Relaxed structures: amorphous Al51Ti38Sr11 oxide

A learned potential made each cell by melting and quenching, and DFT then relaxed it at 0 K.

A cell of the glass, with its volume free (Al20O64Sr4Ti15), relaxed in r2SCAN+rVV10:
103
Lattice="10.7085 0 0 0 10.7085 0 0 0 10.7085" pbc="T T T"
Sr 2.474 4.3 0.05
O 1.541 8.836 0.102
O 8.849 2.428 0.387
O 8.533 7.02 0.489
O 4.895 4.895 0.589
O 4.716 8.517 0.555
Al 6.292 3.874 0.758
O 10.377 4.834 1.135
Al 3.456 0.387 1.274
Al 6.693 0.697 1.285
O 7.181 9.265 1.335
O 7.687 4.617 1.552
O 10.079 9.604 1.632
O 6.009 2.383 1.668
Ti 9.454 3.289 1.813
O 5.108 0.107 1.889
O 3.237 2.037 1.858
Ti 0.975 8.885 1.928
O 0.332 2.453 1.987
Ti 7.944 6.439 2.137
O 2.342 10.209 2.219
O 1.051 7.081 2.33
Ti 5.353 8.582 2.277
O 6.124 6.903 2.374
O 7.948 0.646 2.469
O 2.147 4.512 2.475
Al 8.562 9.611 2.641
Al 1.857 2.761 2.747
Ti 0.512 5.458 2.731
Al 4.756 1.893 2.896
O 9.304 5.67 3.306
O 8.588 7.91 3.254
O 3.868 8.347 3.327
O 9.052 2.896 3.666
Sr 4.165 5.698 3.794
O 1.073 9.157 3.925
O 4.529 3.219 4.013
O 6.241 9.283 4.018
Al 2.824 9.705 3.955
O 4.037 0.494 4.116
Al 8.348 1.282 4.095
O 9.134 10.362 4.253
O 1.869 2.297 4.409
O 0.543 4.681 4.466
O 6.563 1.391 4.723
Al 8.916 6.703 4.757
Al 5.533 10.681 4.849
O 7.123 6.636 5.037
Al 10.461 9.515 5.019
Ti 9.959 3.752 5.262
Ti 3.288 2.819 5.356
Ti 6.287 8.133 5.594
O 9.83 7.958 5.743
O 2.843 9.535 5.829
O 8.659 1.959 5.858
O 3.227 4.551 5.941
O 9.048 5.14 5.891
O 0.428 0.15 5.987
O 4.7 7.396 6.053
Al 6.942 2.123 6.333
O 5.824 10.022 6.439
Al 2.089 0.248 6.635
O 3.32 1.54 6.641
O 0.11 2.776 6.721
Al 9.864 1.078 6.881
O 6.043 3.467 6.923
Al 3.346 8.189 6.872
O 7.358 8.196 7.114
O 8.943 10.202 7.156
O 2.304 6.883 7.404
Al 2.924 5.257 7.506
Sr 7.134 5.677 7.471
Ti 9.466 8.301 7.672
O 7.008 1.227 7.85
Ti 7.123 10.039 7.844
O 1.663 0.374 8.291
O 1.669 4.353 8.335
O 4.536 5.145 8.444
O 0.345 8.613 8.356
Al 5.225 3.463 8.5
O 9.1 6.689 8.517
O 3.387 8.817 8.512
O 9.586 1.609 8.589
Ti 0.3 3.201 8.567
Al 2.705 1.431 9.189
O 3.935 2.623 9.209
O 9.568 4.193 9.194
O 5.985 9.512 9.239
O 8.45 9.124 9.312
Ti 1.834 7.687 9.371
Ti 7.982 2.094 9.514
O 6.632 3.507 9.676
O 6.326 6.866 9.678
Al 4.332 9.433 9.803
O 1.259 2.285 9.894
O 0.619 6.37 9.939
Al 4.799 6.096 10.019
Sr 10.59 10.584 10.036
Ti 9.683 5.835 10.063
O 3.146 6.634 10.092
O 3.51 0.219 10.275
O 7.204 0.752 10.332
Ti 7.179 8.362 10.351

A cell of the glass, with its volume free (Al20O64Sr4Ti15), relaxed in r2SCAN+rVV10:
103
Lattice="10.6518 0 0 0 10.6518 0 0 0 10.6518" pbc="T T T"
O 4.15 1.451 -0.001
O 10.087 4.369 0.272
Sr 2.604 6.884 0.274
O 10.647 6.92 0.35
O 7.597 9.781 0.38
O 9.768 1.114 0.451
Al 3.579 3.095 0.758
O 5.392 3.72 0.794
O 1.696 2.6 0.984
Ti 10.55 2.734 0.976
O 6.411 7.206 1.1
Al 9.319 10.091 1.074
O 2.431 10.204 1.232
Sr 6.423 1.138 1.338
Al 10.365 5.648 1.614
Ti 7.12 4.568 1.774
O 7.877 3.038 1.866
O 1.502 5.171 1.976
O 8.617 5.634 2.208
O 10.54 9.662 2.393
O 3.448 3.43 2.506
O 2.188 7.786 2.453
O 8.466 0.318 2.623
Al 6.69 7.99 2.646
Al 1.612 9.436 2.558
O 5.921 9.585 2.577
O 10.458 3.254 2.668
O 8.438 8.306 2.783
Al 1.653 3.392 2.883
O 10.612 6.53 3.274
O 6.066 4.502 3.45
Ti 1.867 6.331 3.456
Al 4.311 4.344 3.691
O 3.75 6.007 3.832
Ti 9.115 9.845 3.809
O 6.167 1.414 3.947
O 1.596 1.895 3.893
Ti 8.922 6.801 3.903
O 6.858 6.896 4.043
Sr 8.56 2.507 4.221
O 2.056 9.938 4.164
Ti 5.779 10.17 4.261
O 1.611 4.461 4.43
O 4.516 8.655 4.515
O 8.554 5.196 4.894
O 7.429 9.768 4.927
O 10.037 0.41 4.974
Ti 1.194 0.731 5.098
O 4.093 3.435 5.176
Ti 6.728 5.321 5.167
O 9.701 8.094 5.169
O 4.33 0.408 5.285
Al 3.938 7.133 5.284
O 2.014 7.226 5.268
Ti 5.224 2.106 5.416
Al 3.285 9.633 5.48
O 6.76 3.487 5.897
Ti 0.948 4.132 6.079
O 5.128 6.095 6.126
Al 0.452 7.438 6.119
O 9.86 3.452 6.32
O 0.001 5.751 6.282
O 1.159 2.054 6.615
O 1.992 10.229 6.552
O 3.772 8.368 6.733
O 7.509 6.06 6.897
Al 9.061 5.099 6.976
O 8.349 1.377 7.082
O 5.683 1.612 7.123
Sr 8.381 9.537 7.158
Al 10.014 1.866 7.313
Al 7.171 2.582 7.524
O 1.844 4.264 7.699
Al 5.958 6.256 7.699
O 0.287 8.208 7.733
O 10.374 0.113 7.92
Al 1.27 9.741 8.06
O 8.254 3.868 8.206
Al 1.816 2.329 8.309
O 3.547 2.664 8.407
O 5.905 7.802 8.549
Ti 4.143 8.576 8.474
Ti 3.454 4.754 8.6
O 5.439 4.785 8.556
O 9.7 5.899 8.606
O 3.536 6.553 8.627
O 4.414 10.45 8.552
Al 4.847 1.509 8.717
O 0.07 2.394 8.959
O 1.807 0.631 9.242
O 2.408 8.899 9.249
O 6.412 2.287 9.295
O 8.238 7.929 9.425
Ti 9.991 7.637 9.476
Al 10.642 0.61 9.632
Al 8.975 4.673 9.606
Al 6.175 3.922 9.891
O 10.28 9.526 10.203
O 3.129 4.491 10.322
Ti 6.598 8.383 10.403
Ti 3.291 10.4 10.388
O 7.481 4.897 10.504
O 4.675 8.96 10.519

A cell of the glass, with its volume free (Al20O63Sr5Ti14), relaxed in r2SCAN+rVV10:
102
Lattice="10.7638 0 0 0 10.7638 0 0 0 10.7638" pbc="T T T"
Al 5.601 3.414 0.134
O 2.558 6.001 0.058
O 8.319 6.04 0.362
O 0.283 6.353 0.383
O 2.493 1.225 0.488
O 7.384 3.606 0.484
Sr 6.541 9.127 0.543
O 7.457 0.448 0.731
Ti 9.66 7.47 0.812
Ti 1.433 4.72 1.015
O 5.506 5.123 1.192
Sr 0.469 0.061 1.372
O 2.025 8.801 1.432
O 4.977 2.418 1.475
Al 7.331 5.112 1.506
O 4.19 7.254 1.465
Al 3.774 1.097 1.62
O 9.292 9.152 1.581
O 9.13 1.939 1.666
O 4.483 10.196 1.89
O 2.646 4.227 2.239
O 10.681 4.415 2.227
Al 8.04 0.601 2.407
Al 3.504 8.719 2.382
O 6.947 6.635 2.594
Al 9.369 3.332 2.685
O 9.61 6.935 2.708
Ti 5.147 6.532 2.835
O 7.249 9.641 2.881
O 8.118 4.526 2.968
Al 5.349 2.368 3.227
O 1.579 6.535 3.325
O 6.62 1.174 3.381
O 3.88 1.35 3.437
O 5.087 8.249 3.396
Ti 9.213 8.942 3.452
Ti 5.69 10.167 3.538
Al 0.013 5.643 3.557
O 9.239 0.132 3.718
O 1.105 0.997 3.743
Al 2.512 4.921 3.861
O 0.084 8.954 4.116
O 4.141 5.668 4.198
Ti 8.052 6.315 4.19
O 2.879 8.911 4.163
O 9.478 2.757 4.34
O 5.76 3.484 4.428
Al 1.44 7.941 4.402
O 1.02 4.611 4.721
O 8.142 8.069 4.738
Ti 10.359 1.351 4.926
Ti 2.451 1.589 4.854
O 9.688 5.879 4.958
O 3.149 3.428 5.101
O 5.402 9.93 5.293
Al 4.622 4.383 5.366
O 7.045 5.601 5.493
Al 3.707 9.536 5.648
O 2.954 0.3 5.936
O 1.008 2.245 5.933
Sr 7.567 2.889 5.978
O 1.188 7.303 6.03
Al 1.53 3.975 6.424
O 9.408 1.174 6.529
Al 10.517 6.267 6.464
O 2.791 5.379 6.705
Sr 7.533 9.543 6.739
O 5.257 4.524 7.025
O 3.586 8.421 7.023
O 6.359 1.131 7.103
Al 6.533 5.81 7.148
O 0.135 4.776 7.284
Al 2.437 7.03 7.35
O 9.541 7.335 7.448
O 6.204 7.496 7.454
O 2.475 3.387 8.083
Al 3.774 4.623 8.119
Al 9.913 0.986 8.231
O 9.62 10.017 8.227
O 7.646 5.336 8.416
Ti 4.818 8.2 8.537
Ti 5.474 0.888 8.594
O 3.896 6.369 8.594
O 1.3 7.601 8.653
Ti 10.216 8.428 8.735
O 0.79 1.183 8.841
O 3.717 1.182 8.767
O 5.761 9.78 8.871
O 9.001 2.007 9.335
Ti 2.202 2.032 9.436
Sr 9.859 4.351 9.393
Al 7.579 6.614 9.589
O 6.193 2.041 9.825
O 4.514 4.309 9.8
O 8.644 8.007 9.823
O 5.941 7.136 10.005
O 3.579 8.306 9.994
O 1.209 3.507 10.521
O 0.156 8.76 10.513
Ti 4.376 6.135 10.572
Ti 1.828 7.8 10.592
Al 7.895 1.945 10.711

A cell of the glass, with its volume free (Al20O64Sr4Ti15), relaxed in r2SCAN+rVV10:
103
Lattice="10.6213 0 0 0 10.6213 0 0 0 10.6213" pbc="T T T"
Ti 8.955 2.502 0.029
O 6.555 5.161 0.093
Ti 5.415 1.734 0.286
Al 8.411 5.452 0.307
O 2.254 0.382 0.411
O 10.342 5.964 0.434
O 5.81 8.241 0.542
Ti 9.849 8.217 0.859
O 6.511 0.34 1.05
O 3.903 4.807 1.038
O 9.205 1.161 1.125
O 0.405 9.619 1.074
O 8.83 3.889 1.199
O 8.312 9.067 1.426
O 4.299 2.148 1.551
Al 5.57 4.854 1.551
O 1.228 4.381 1.706
Sr 3.667 7.406 1.83
Ti 6.983 7.598 1.835
Al 8.033 0.133 1.93
Ti 2.777 3.186 2.006
O 8.152 6.171 1.994
Al 1.526 0.133 2.096
Ti 0.364 5.863 2.421
O 6.492 3.694 2.459
O 1.678 1.819 2.61
O 5.636 6.298 2.59
O 10.325 7.726 2.567
Ti 8.071 4.277 3.096
O 1.79 6.744 3.137
O 2.635 9.527 3.093
O 6.65 8.41 3.385
Al 1.155 8.41 3.509
O 0.339 10.182 3.53
O 3.186 3.826 3.603
O 7.876 0.222 3.655
O 10.047 5.069 3.683
O 8.81 2.802 3.771
O 4.212 7.844 4.346
Al 3.798 9.537 4.536
Sr 0.517 3.009 4.593
Ti 5.625 6.732 4.565
O 7.324 5.27 4.659
O 5.212 10.586 4.684
Al 8.163 1.516 4.821
O 8.837 8.755 5.014
Ti 7.08 9.358 4.959
Ti 10.183 9.951 5.146
O 6.74 2.481 5.315
Al 3.563 4.202 5.253
O 0.9 8.366 5.27
O 4.843 5.372 5.438
O 9.754 1.13 5.583
Al 5.37 1.434 5.645
Sr 9.437 6.425 5.564
O 1.966 4.766 5.838
O 6.436 7.875 5.887
O 4.107 2.656 5.978
Al 7.071 4.084 6.05
O 7.451 0.145 6.165
O 3.183 9.846 6.199
O 8.741 4.131 6.551
Al 1.739 8.93 6.798
O 0.342 10.079 6.9
O 0.341 2.787 7.308
O 2.232 7.249 7.436
O 5.478 1.111 7.46
Ti 1.895 5.386 7.535
Ti 10.349 1.149 7.632
O 6.119 3.937 7.584
O 8.835 7.522 7.6
Al 4.422 2.837 7.818
Al 7.22 0.511 7.883
O 0.022 5.516 7.857
Al 9.675 3.963 8.029
O 3.303 4.249 8.003
Ti 3.884 10.442 8.072
O 8.651 1.53 8.26
O 3.108 1.533 8.37
Sr 6.537 7.32 8.454
O 2.273 9.559 8.498
O 4.638 8.795 8.551
Ti 9.75 6.969 8.915
O 7.122 9.819 8.998
Ti 3.234 7.616 9.107
O 8.367 4.72 9.151
O 0.552 0.71 9.258
Al 6.634 3.994 9.312
O 4.386 6.261 9.372
O 4.898 3.238 9.632
O 1.964 5.581 9.604
O 0.024 8.409 9.599
O 10.391 3.394 9.731
Al 2.01 1.623 9.787
O 4.765 0.32 9.889
Al 3.56 4.62 9.855
Al 1.311 9.683 10.092
O 7.136 2.461 10.169
O 8.402 7.194 10.236
O 2.291 3.214 10.45
Al 6.055 9.781 10.366
Al 0.9 4.514 10.569
O 2.495 8.26 10.594

A cell of the glass, with its volume free (Al20O64Sr4Ti15), relaxed in r2SCAN+rVV10:
103
Lattice="10.6871 0 0 0 10.6871 0 0 0 10.6871" pbc="T T T"
O 1.875 6.363 0.053
O 1.297 3.263 0.22
O 2.697 10.129 0.205
Al 0.701 5.13 0.544
Al 0.091 1.948 0.647
O 6.102 3.766 0.593
O 6.742 9.423 0.686
O 10.108 6.556 0.849
O 3.976 2.374 0.892
Ti 7.773 2.975 0.896
Ti 3.4 6.707 1.061
O 5.374 6.799 1.116
Ti 4.293 0.649 1.151
O 8.465 4.719 1.201
O 3.411 5.101 1.833
O 0.52 9.377 1.813
Al 2.205 9.526 1.796
O 5.748 0.548 2.222
Al 3.868 3.516 2.246
O 2.996 8.028 2.235
O 0.402 4.715 2.264
Al 6.854 9.808 2.429
O 10.633 1.94 2.451
O 7.815 2.147 2.536
O 2.999 0.15 2.593
O 8.589 10.035 2.586
Ti 9.406 5.869 2.662
O 7.868 6.767 2.675
Al 6.142 6.939 2.662
Al 10.061 9.211 3.075
O 2.554 2.775 3.194
Al 0.866 3.318 3.218
O 5.289 3.393 3.259
O 6.023 8.566 3.296
O 10.224 7.521 3.636
Ti 9.068 1.108 3.728
Ti 6.085 1.784 3.945
Al 2.885 1.206 3.981
O 5.478 6.019 4.023
O 9.134 5.001 4.254
O 10.262 10.446 4.402
O 4.536 1.031 4.51
O 7.331 0.386 4.611
Sr 3.874 8.007 4.672
O 2.076 6.231 4.934
O 9.304 2.295 4.979
O 0.815 3.787 4.954
Ti 5.393 4.401 5.003
Al 0.75 7.348 4.965
O 1.532 8.877 5.205
Sr 7.781 6.988 5.261
O 1.979 0.973 5.411
O 6.257 2.703 5.455
Al 9.794 3.911 5.477
O 3.756 4.008 5.718
Al 0.832 10.39 5.722
Al 2.141 4.711 5.751
O 5.529 9.148 6.102
O 10.318 6.861 6.237
Al 6.906 10.236 6.163
O 6.535 4.989 6.267
O 8.193 9.112 6.663
Sr 4.193 1.619 6.786
O 9.728 4.481 7.128
O 4.02 7.136 7.36
O 0.157 10.522 7.385
O 1.761 4.851 7.53
O 6.429 0.559 7.57
O 7.346 6.8 7.617
Al 4.755 8.751 7.615
Ti 0.08 6.095 7.774
O 3.524 9.95 7.905
O 8.705 2.075 8.014
Al 6.796 5.154 7.975
O 5.816 3.237 8.346
O 1.46 7.281 8.31
Ti 8.102 8.248 8.269
Al 7.033 1.952 8.408
O 0.345 2.496 8.452
Ti 9.985 0.737 8.636
Al 9.545 3.558 8.721
Ti 2.997 6.411 8.665
O 9.601 7.204 8.838
O 2.887 1.795 8.93
O 6.077 8.709 8.89
Ti 1.863 3.26 9.1
O 8.048 4.543 9.122
O 8.572 10.014 9.217
O 5.622 5.634 9.257
Al 3.265 0.086 9.366
O 3.315 4.541 9.478
O 10.536 4.915 9.581
Ti 5.055 3.97 9.859
Ti 6.769 10.355 9.918
O 3.943 7.46 9.957
O 4.881 0.273 10.102
Al 5.778 7.277 10.126
O 0.201 0.539 10.236
O 7.115 1.511 10.16
Sr 0.372 8.618 10.189
O 7.569 7.186 10.261
Ti 8.788 5.907 10.368
O 9.346 2.666 10.588

A cell of the glass, with its volume free (Al20O64Sr4Ti15), relaxed in r2SCAN+rVV10:
103
Lattice="10.5107 0 0 0 10.5107 0 0 0 10.5107" pbc="T T T"
O 2.535 0.315 0.177
Ti 1.808 2.052 0.238
O 6.771 5.355 0.337
Sr 6.944 7.863 0.308
O 1.421 8.443 0.416
Al 2.852 4.635 0.66
Al 8.529 5.041 0.703
O 5.885 2.423 0.813
Ti 2.874 7.32 0.84
O 0.062 0.319 0.975
O 1.279 3.754 0.998
O 4.542 8.226 1.007
Al 6.106 4.17 1.444
Al 1.596 9.921 1.47
O 4.216 3.904 1.576
O 9.609 8.416 1.579
O 4.539 0.347 1.661
O 7.897 3.667 1.801
O 9.843 5.432 2.034
O 2.448 5.979 1.952
O 2.484 1.836 2.244
Ti 4.523 2.083 2.251
Al 9.638 10.046 2.404
O 8.321 0.7 2.527
Al 0.411 4.117 2.476
O 2.714 8.923 2.574
Ti 4.683 9.227 2.589
O 6.49 9.365 2.646
O 7.663 6.846 2.663
Al 9.427 7.04 2.734
O 5.879 4.863 3.137
O 0.754 10.131 3.109
Ti 8.192 2.448 3.159
O 9.943 2.844 3.234
O 6.111 2.164 3.284
Al 2.209 2.452 3.893
O 1.501 4.045 3.869
Ti 6.45 6.463 3.932
O 4.937 7.631 3.891
O 8.917 9.176 3.952
Ti 7.341 10.086 4.096
O 4.1 10.235 4.247
O 3.952 2.612 4.255
Sr 2.932 6.004 4.285
O 10.296 6.987 4.287
Ti 2.123 9.732 4.331
Ti 5.834 3.551 4.657
O 7.635 3.62 4.722
O 8.087 1.104 5.041
O 2.05 1.118 5.114
Al 9.881 8.414 5.234
O 2.784 8.297 5.26
Sr 9.824 4.654 5.437
O 7.453 6.525 5.385
Al 4.598 8.727 5.363
O 6.397 9.297 5.41
O 5.04 5.05 5.479
O 0.629 9.581 5.62
Ti 4.085 1.268 5.892
O 5.8 2.056 6.058
O 1.78 5.342 6.348
Ti 0.662 0.751 6.693
Ti 7.628 1.564 6.707
O 8.983 8.301 6.706
O 4.389 10.138 6.687
O 4.823 7.56 6.8
O 0.618 2.741 6.966
O 3.353 2.402 7.13
Al 5.005 5.783 7.091
Al 7.776 6.921 7.101
O 9.365 0.522 7.336
O 8.525 3.083 7.403
Ti 2.08 4.093 7.465
O 8.99 5.681 7.537
Sr 2.312 8.255 7.745
Al 5.637 9.156 7.683
O 6.931 0.155 7.77
O 6.571 5.665 7.815
O 1.577 0.078 7.915
O 3.917 4.653 7.946
Al 8.45 9.515 7.916
O 7.105 8.238 8.223
Al 7.545 4.323 8.42
Al 10.058 3.141 8.501
Al 4.392 2.95 8.572
O 6.208 3.109 8.692
O 0.739 4.538 8.709
O 0.451 7.349 8.83
Al 10.06 5.875 8.909
O 4.403 8.954 9.001
O 4.657 1.229 9.163
O 0.368 1.929 9.538
O 9.317 9.449 9.513
O 8.944 4.191 9.627
Ti 6.568 1.497 9.895
O 8.335 1.556 9.859
O 3.021 3.128 9.865
Al 9.758 0.597 9.969
O 3.107 6.073 10.104
Ti 4.403 10.281 10.195
O 9.152 6.582 10.338
Al 10.24 8.071 10.313
O 6.268 10.268 10.412
